Relaxed crystal structures

Na5AuO2Te (P4/mmm), relaxed in r2SCAN:
{"group": "P4/mmm", "cell": {"a": 4.703, "c": 8.668}, "sites": [["Au", "1a", 0, 0, 0], ["O", "2g", 0, 0, 0.2309], ["Na", "1b", 0, 0, 0.5], ["Na", "4i", 0, 0.5, 0.2506], ["Te", "1d", 0.5, 0.5, 0.5]]}

Na5Au3O2 (P4/mmm), relaxed in r2SCAN:
{"group": "P4/mmm", "cell": {"a": 4.664, "c": 8.483}, "sites": [["Au", "1a", 0, 0, 0], ["O", "2g", 0, 0, 0.2419], ["Na", "1b", 0, 0, 0.5], ["Na", "4i", 0, 0.5, 0.225], ["Au", "1d", 0.5, 0.5, 0.5], ["Au", "1c", 0.5, 0.5, 0]]}

Na5LiO2Te (P4/mmm), relaxed in PBE:
{"group": "P4/mmm", "cell": {"a": 4.856, "c": 8.535}, "sites": [["Li", "1a", 0, 0, 0], ["O", "2g", 0, 0, 0.2424], ["Na", "1b", 0, 0, 0.5], ["Na", "4i", 0, 0.5, 0.214], ["Te", "1c", 0.5, 0.5, 0]]}

Na4Si2As2O3 (P321), relaxed in PBE:
{"group": "P321", "cell": {"a": 4.996, "c": 9.708}, "sites": [["Si", "2d", "1/3", "2/3", 0.0685], ["As", "2d", "1/3", "2/3", 0.3023], ["O", "3e", 0.3855, 0, 0], ["Na", "2c", 0, 0, 0.1996], ["Na", "2d", "1/3", "2/3", 0.6137]]}

Na4B2O3Te2 (P321), relaxed in PBE:
{"group": "P321", "cell": {"a": 4.645, "c": 11.476}, "sites": [["B", "2d", "1/3", "2/3", 0.0081], ["Te", "2d", "1/3", "2/3", 0.3012], ["O", "3e", 0.4083, 0, 0], ["Na", "2c", 0, 0, 0.1848], ["Na", "2d", "1/3", "2/3", 0.5863]]}

Na4Si2As2O3 (P321), relaxed in r2SCAN:
{"group": "P321", "cell": {"a": 4.926, "c": 9.619}, "sites": [["Si", "2d", "1/3", "2/3", 0.0689], ["As", "2d", "1/3", "2/3", 0.3017], ["O", "3e", 0.3819, 0, 0], ["Na", "2c", 0, 0, 0.1951], ["Na", "2d", "1/3", "2/3", 0.6104]]}

Na4Si2As2O3 (R32), relaxed in r2SCAN:
{"group": "R32", "cell": {"a": 4.9, "c": 29.054}, "sites": [["Si", "6c", 0, 0, 0.3565], ["As", "6c", 0, 0, 0.4342], ["O", "9d", 0.3784, 0, 0], ["Na", "6c", 0, 0, 0.0627], ["Na", "6c", 0, 0, 0.2044]]}
